Relaxed crystal structures

Ca3NTe (Pm-3m), relaxed in PBE:
{"group": "Pm-3m", "cell": {"a": 4.88}, "sites": [["Te", "1a", 0, 0, 0], ["N", "1b", 0.5, 0.5, 0.5], ["Ca", "3c", 0, 0.5, 0.5]]}
